Relaxed crystal structures

MgZnO2 (P4/mmm), relaxed in r2SCAN:
{"group": "P4/mmm", "cell": {"a": 2.999, "c": 4.235}, "sites": [["Zn", "1a", 0, 0, 0], ["Mg", "1d", 0.5, 0.5, 0.5], ["O", "1c", 0.5, 0.5, 0], ["O", "1b", 0, 0, 0.5]]}

MgIr2O4 (Fd-3m), relaxed in r2SCAN:
{"group": "Fd-3m", "origin": 2, "cell": {"a": 8.664}, "sites": [["Mg", "8a", 0.125, 0.125, 0.125], ["Ir", "16d", 0.5, 0.5, 0.5], ["O", "32e", 0.2605, 0.2605, 0.2605]]}

Mg2Ga3IrO8 (R-3m), relaxed in r2SCAN:
{"group": "R-3m", "cell": {"a": 5.883, "c": 14.918}, "sites": [["Ir", "3a", 0, 0, 0], ["Ga", "9d", 0.5, 0, 0.5], ["Mg", "6c", 0, 0, 0.373], ["O", "6c", 0, 0, 0.2395], ["O", "18h", 0.153, -0.153, 0.0911]]}

Mg4CdO5 (I4/m), relaxed in r2SCAN:
{"group": "I4/m", "cell": {"a": 6.846, "c": 4.34}, "sites": [["Cd", "2a", 0, 0, 0], ["Mg", "8h", 0.197, 0.3964, 0], ["O", "2b", 0, 0, 0.5], ["O", "8h", 0.317, 0.112, 0]]}

Mg6Ir2O9 (P-31m), relaxed in r2SCAN:
{"group": "P-31m", "cell": {"a": 5.234, "c": 7.158}, "sites": [["Ir", "2c", "1/3", "2/3", 0], ["Mg", "6k", 0.6733, 0, 0.3309], ["O", "6k", 0.354, 0, 0.1721], ["O", "1b", 0, 0, 0.5], ["O", "2d", "1/3", "2/3", 0.5]]}

Mg4RuO5 (C2/m), relaxed in r2SCAN:
{"group": "C2/m", "cell": {"a": 9.894, "b": 3.01, "c": 7.306, "beta": 119.33}, "sites": [["Ru", "2a", 0, 0, 0], ["Mg", "4i", 0.2033, 0, 0.7988], ["Mg", "4i", 0.4028, 0, 0.604], ["O", "4i", 0.2044, 0, 0.3082], ["O", "4i", 0.3945, 0, 0.1039], ["O", "2c", 0, 0, 0.5]]}

Mg3RuO4 (I-43m), relaxed in r2SCAN:
{"group": "I-43m", "cell": {"a": 8.482}, "sites": [["Ru", "8c", 0.1296, 0.1296, 0.1296], ["Mg", "24g", 0.3756, 0.3756, 0.1261], ["O", "8c", 0.8728, 0.8728, 0.8728], ["O", "24g", 0.1258, 0.1258, 0.3835]]}

Mg7Ru2O9 (P-31m), relaxed in r2SCAN:
{"group": "P-31m", "cell": {"a": 5.21, "c": 7.299}, "sites": [["Ru", "2c", "1/3", "2/3", 0], ["Mg", "1a", 0, 0, 0], ["Mg", "6k", 0.6646, 0, 0.3342], ["O", "6k", 0.3272, 0, 0.1748], ["O", "1b", 0, 0, 0.5], ["O", "2d", "1/3", "2/3", 0.5]]}
